Relaxed structures: P63mc InN(10-10) on Fm-3m NaBr(100)

5 cells of InN(10-10) on 6 of NaBr(100), with [0001] along [001]; the film is strained by +2.9% and −0.2% in the plane and −0.9% along its normal. The learned potential PET-MAD placed the film on the substrate, for up to three pairs of terminations. DFT then relaxed up to 6 Å on each side of the interface, with the rest of the substrate held and the rest of the film rigid, and the same atoms of each slab alone.

The interface (42 Br, 80 In, 80 N and 42 Na atoms), relaxed in r2SCAN+rVV10:
244
Lattice="4.165 4.165 0 -12.4949 12.4949 0 0 0 56" pbc="T T F"
Br -2.081 6.242 6.787
Br 2.084 6.242 6.787
Br -6.246 10.407 6.787
Br -2.081 10.407 6.787
Br -10.411 14.572 6.787
Br -6.246 14.572 6.787
Na -4.162 4.162 6.917
Na 0.003 4.162 6.917
Na -8.327 8.327 6.917
Na -4.162 8.327 6.917
Na -12.492 12.492 6.917
Na -8.327 12.492 6.917
Na -2.074 2.085 9.778
Br 0 4.162 9.816
Na -6.239 6.25 9.778
Na -2.074 6.25 9.778
Br -4.165 8.327 9.816
Br 0 8.327 9.816
Na -10.404 10.415 9.778
Na -6.239 10.415 9.778
Br -8.33 12.492 9.816
Br -4.165 12.492 9.816
Na -10.404 14.58 9.778
Br -8.33 16.657 9.816
Na 0 0 12.748
Br -2.083 2.083 12.748
Br 2.083 2.083 12.748
Na -4.165 4.165 12.748
Na 0 4.165 12.748
Br -6.247 6.247 12.748
Br -2.082 6.247 12.748
Na -8.33 8.33 12.748
Na -4.165 8.33 12.748
Br -10.412 10.412 12.748
Br -6.247 10.412 12.748
Na -8.33 12.495 12.748
Br 0 0 15.693
Na -2.083 2.083 15.693
Na 2.083 2.083 15.693
Br -4.165 4.165 15.693
Br 0 4.165 15.693
Na -6.247 6.247 15.693
Na -2.082 6.247 15.693
Br -8.33 8.33 15.693
Br -4.165 8.33 15.693
Na -10.412 10.412 15.693
Na -6.247 10.412 15.693
Br -8.33 12.495 15.693
Na 0 0 18.638
Br -2.083 2.083 18.638
Br 2.083 2.083 18.638
Na -4.165 4.165 18.638
Na 0 4.165 18.638
Br -6.247 6.247 18.638
Br -2.082 6.247 18.638
Na -8.33 8.33 18.638
Na -4.165 8.33 18.638
Br -10.412 10.412 18.638
Br -6.247 10.412 18.638
Na -8.33 12.495 18.638
Na -1.969 2.196 21.525
Na -6.151 6.377 21.528
Na -10.406 10.431 21.486
Br -8.327 12.514 21.511
Na 1.991 2.026 21.606
Br 4.079 4.116 21.609
Br 0.119 4.301 21.62
Na -2.129 6.217 21.639
Br -0.035 8.31 21.609
Br -4.044 8.462 21.62
Na -6.319 10.337 21.609
Br -4.23 12.425 21.612
Br -10.357 10.499 24.268
Br -1.663 2.542 24.367
Br -5.819 6.688 24.371
Na -8.241 12.609 24.39
Na -0.274 8.095 24.556
Br -6.643 10.24 24.64
Br -10.613 14.208 24.645
Br -2.297 6.066 24.68
Na -4.643 12.286 24.7
Na -8.566 16.212 24.68
Na 0.545 4.596 24.862
Na -3.78 8.916 24.858
N 1.699 5.097 27.027
N -0.64 7.772 27.005
N -3.316 10.116 27.019
N -5.627 12.691 27.005
N -8.208 15.282 27.002
In -1.012 2.422 27.206
In -3.341 5.071 27.243
In -5.987 7.401 27.205
In -8.363 10.018 27.243
In -10.883 12.549 27.239
N -8.965 11.94 27.949
In -7.405 13.502 27.879
N 0.904 1.894 28.037
In 2.492 3.399 27.996
N -1.495 4.359 28.012
In 0.007 5.962 27.97
N -4.051 6.919 28.009
In -2.449 8.424 27.968
N -6.52 9.314 28.039
In -5.014 10.899 27.998
N 0.545 6.464 30.047
N -1.95 8.96 30.044
N -6.934 13.974 30
In 0.404 1.334 30.095
In -2.072 3.835 30.079
N 3.036 3.954 30.061
In -4.576 6.342 30.078
In -7.08 8.816 30.097
In -9.553 11.355 30.053
N -4.46 11.448 30.062
In 1.264 4.686 31.041
N -2.776 5.637 31.035
In -1.224 7.19 31.043
In -3.727 9.678 31.042
N -7.775 10.639 31.032
In -6.227 12.201 31.031
N -10.269 13.134 31.032
In -8.707 14.682 31.03
N -0.284 3.137 31.052
N -5.276 8.129 31.052
In -0.815 2.599 33.072
In -3.314 5.098 33.072
N 1.798 5.214 33.077
In -5.814 7.597 33.072
N -0.701 7.713 33.077
In -8.312 10.096 33.072
N -3.2 10.212 33.077
In -10.811 12.595 33.072
N -5.699 12.711 33.077
N -8.198 15.21 33.077
N 0.965 1.882 34.079
In 2.516 3.432 34.083
N -1.534 4.381 34.079
In 0.017 5.931 34.083
N -4.033 6.88 34.079
In -2.481 8.43 34.083
N -6.532 9.379 34.079
In -4.98 10.929 34.083
N -9.031 11.878 34.079
In -7.48 13.428 34.083
In 0.434 1.35 36.11
In -2.065 3.849 36.11
N 3.047 3.964 36.114
In -4.564 6.348 36.11
N 0.548 6.463 36.114
In -7.063 8.847 36.11
N -1.951 8.962 36.114
In -9.562 11.346 36.11
N -4.45 11.461 36.114
N -6.949 13.96 36.114
N -0.284 3.131 37.116
In 1.267 4.682 37.121
N -2.783 5.63 37.116
In -1.232 7.181 37.121
N -5.282 8.129 37.116
In -3.731 9.68 37.121
N -7.781 10.628 37.116
In -6.23 12.178 37.121
N -10.28 13.127 37.116
In -8.729 14.678 37.121
In -0.815 2.599 39.148
In -3.314 5.098 39.148
In -5.814 7.597 39.148
In -8.312 10.096 39.148
In -10.811 12.595 39.148
N 1.798 5.214 39.152
N -0.701 7.713 39.152
N -3.2 10.212 39.152
N -5.699 12.711 39.152
N -8.198 15.21 39.152
N 0.965 1.882 40.154
In 2.516 3.432 40.158
N -1.534 4.381 40.154
In 0.017 5.931 40.158
N -4.033 6.88 40.154
In -2.481 8.43 40.158
N -6.532 9.379 40.154
In -4.98 10.929 40.158
N -9.031 11.878 40.154
In -7.48 13.428 40.158
In 0.434 1.35 42.185
In -2.065 3.849 42.185
N 3.047 3.964 42.189
In -4.564 6.348 42.185
N 0.548 6.463 42.189
In -7.063 8.847 42.185
N -1.951 8.962 42.189
In -9.562 11.346 42.185
N -4.45 11.461 42.189
N -6.949 13.96 42.189
N -0.284 3.131 43.191
In 1.267 4.682 43.196
N -2.783 5.63 43.191
In -1.232 7.181 43.196
N -5.282 8.129 43.191
In -3.731 9.68 43.196
N -7.781 10.628 43.191
In -6.23 12.178 43.196
N -10.28 13.127 43.191
In -8.729 14.678 43.196
In -0.8 2.612 45.235
In -3.299 5.111 45.235
N 1.809 5.221 45.23
In -5.798 7.61 45.235
N -0.69 7.72 45.23
In -8.297 10.109 45.235
N -3.189 10.219 45.23
In -10.796 12.608 45.235
N -5.688 12.718 45.23
N -8.187 15.217 45.23
N 0.966 1.879 46.231
In 2.507 3.418 46.169
N -1.533 4.378 46.231
In 0.008 5.917 46.169
N -4.032 6.877 46.231
In -2.491 8.416 46.169
N -6.531 9.376 46.231
In -4.99 10.915 46.169
N -9.03 11.875 46.231
In -7.489 13.414 46.169
In 0.45 1.363 48.341
In -2.049 3.862 48.341
N 3.072 3.98 48.269
In -4.548 6.361 48.341
N 0.573 6.479 48.269
In -7.047 8.86 48.341
N -1.926 8.978 48.269
In -9.546 11.358 48.341
N -4.425 11.477 48.269
N -6.924 13.976 48.269
In 1.147 4.553 48.953
In -1.352 7.052 48.953
In -3.851 9.551 48.953
In -6.35 12.05 48.953
In -8.849 14.549 48.953
N -0.282 3.13 49.224
N -2.781 5.629 49.224
N -5.28 8.128 49.224
N -7.779 10.627 49.224
N -10.278 13.126 49.224

The strained slab of P63mc InN(10-10) alone (80 In and 80 N atoms), relaxed in r2SCAN+rVV10:
160
Lattice="4.165 4.165 0 -12.4949 12.4949 0 0 0 35.84" pbc="T T F"
N 1.786 5.204 6.827
N -0.713 7.703 6.827
N -3.212 10.202 6.827
N -5.711 12.701 6.827
N -8.21 15.2 6.827
In -0.949 2.47 7.089
In -3.447 4.968 7.088
In -5.947 7.468 7.088
In -8.446 9.966 7.088
In -10.945 12.465 7.088
In 2.52 3.439 7.711
In 0.021 5.938 7.711
In -2.479 8.437 7.711
In -4.978 10.936 7.711
In -7.477 13.434 7.711
N 0.978 1.897 7.792
N -1.521 4.396 7.792
N -4.021 6.894 7.792
N -6.52 9.394 7.792
N -9.018 11.893 7.792
N 3.043 3.964 9.824
N 0.544 6.463 9.824
N -1.955 8.962 9.824
N -4.454 11.46 9.824
N -6.953 13.959 9.824
In 0.416 1.337 9.88
In -2.083 3.836 9.88
In -4.582 6.335 9.88
In -7.081 8.834 9.88
In -9.58 11.333 9.88
N -0.278 3.142 10.828
In 1.275 4.695 10.815
N -2.777 5.641 10.828
In -1.224 7.194 10.814
N -5.276 8.14 10.828
In -3.723 9.693 10.815
N -7.775 10.639 10.828
In -6.222 12.192 10.814
N -10.274 13.138 10.828
In -8.721 14.691 10.815
In -0.821 2.601 12.859
In -3.32 5.1 12.859
N 1.792 5.216 12.863
In -5.819 7.599 12.859
N -0.707 7.715 12.863
In -8.318 10.098 12.859
N -3.206 10.213 12.863
In -10.817 12.597 12.859
N -5.705 12.713 12.863
N -8.204 15.211 12.863
N 0.959 1.884 13.865
In 2.51 3.434 13.869
N -1.54 4.383 13.865
In 0.012 5.933 13.869
N -4.039 6.882 13.865
In -2.487 8.432 13.869
N -6.538 9.381 13.865
In -4.986 10.931 13.869
N -9.037 11.88 13.865
In -7.485 13.43 13.869
In 0.428 1.352 15.896
In -2.071 3.851 15.896
N 3.041 3.966 15.9
In -4.57 6.35 15.896
N 0.542 6.465 15.9
In -7.069 8.849 15.896
N -1.957 8.964 15.9
In -9.568 11.348 15.896
N -4.456 11.463 15.9
N -6.955 13.962 15.9
N -0.29 3.133 16.902
In 1.261 4.683 16.907
N -2.789 5.632 16.902
In -1.238 7.182 16.907
N -5.288 8.131 16.902
In -3.737 9.681 16.907
N -7.787 10.63 16.902
In -6.236 12.18 16.907
N -10.286 13.129 16.902
In -8.735 14.679 16.907
In -0.821 2.601 18.934
In -3.32 5.1 18.934
N 1.792 5.216 18.938
In -5.819 7.599 18.934
N -0.707 7.715 18.938
In -8.318 10.098 18.934
N -3.206 10.213 18.938
In -10.817 12.597 18.934
N -5.705 12.713 18.938
N -8.204 15.211 18.938
N 0.959 1.884 19.94
In 2.51 3.434 19.945
N -1.54 4.383 19.94
In 0.012 5.933 19.945
N -4.039 6.882 19.94
In -2.487 8.432 19.945
N -6.538 9.381 19.94
In -4.986 10.931 19.945
N -9.037 11.88 19.94
In -7.485 13.43 19.945
In 0.428 1.352 21.971
In -2.071 3.851 21.971
N 3.041 3.966 21.976
In -4.57 6.35 21.971
N 0.542 6.465 21.976
In -7.069 8.849 21.971
N -1.957 8.964 21.976
In -9.568 11.348 21.971
N -4.456 11.463 21.976
N -6.955 13.962 21.976
N -0.29 3.133 22.978
In 1.261 4.683 22.982
N -2.789 5.632 22.978
In -1.238 7.182 22.982
N -5.288 8.131 22.978
In -3.737 9.681 22.982
N -7.787 10.63 22.978
In -6.236 12.18 22.982
N -10.286 13.129 22.978
In -8.735 14.679 22.982
In -0.806 2.614 25.021
In -3.305 5.113 25.021
N 1.803 5.223 25.016
In -5.804 7.612 25.021
N -0.696 7.722 25.016
In -8.303 10.111 25.021
N -3.195 10.221 25.016
In -10.802 12.61 25.021
N -5.694 12.72 25.016
N -8.193 15.219 25.016
N 0.96 1.881 26.017
In 2.501 3.42 25.955
N -1.538 4.38 26.017
In 0.002 5.919 25.955
N -4.037 6.879 26.017
In -2.497 8.418 25.955
N -6.537 9.378 26.017
In -4.996 10.917 25.955
N -9.036 11.877 26.017
In -7.495 13.416 25.955
In 0.444 1.364 28.127
In -2.055 3.863 28.127
N 3.066 3.982 28.055
In -4.554 6.362 28.127
N 0.567 6.481 28.055
In -7.053 8.861 28.127
N -1.932 8.98 28.055
In -9.552 11.36 28.127
N -4.431 11.479 28.055
N -6.929 13.978 28.055
In 1.141 4.555 28.739
In -1.358 7.054 28.739
In -3.857 9.553 28.739
In -6.356 12.052 28.739
In -8.855 14.551 28.739
N -0.288 3.131 29.01
N -2.787 5.63 29.01
N -5.286 8.129 29.01
N -7.785 10.628 29.01
N -10.284 13.127 29.01
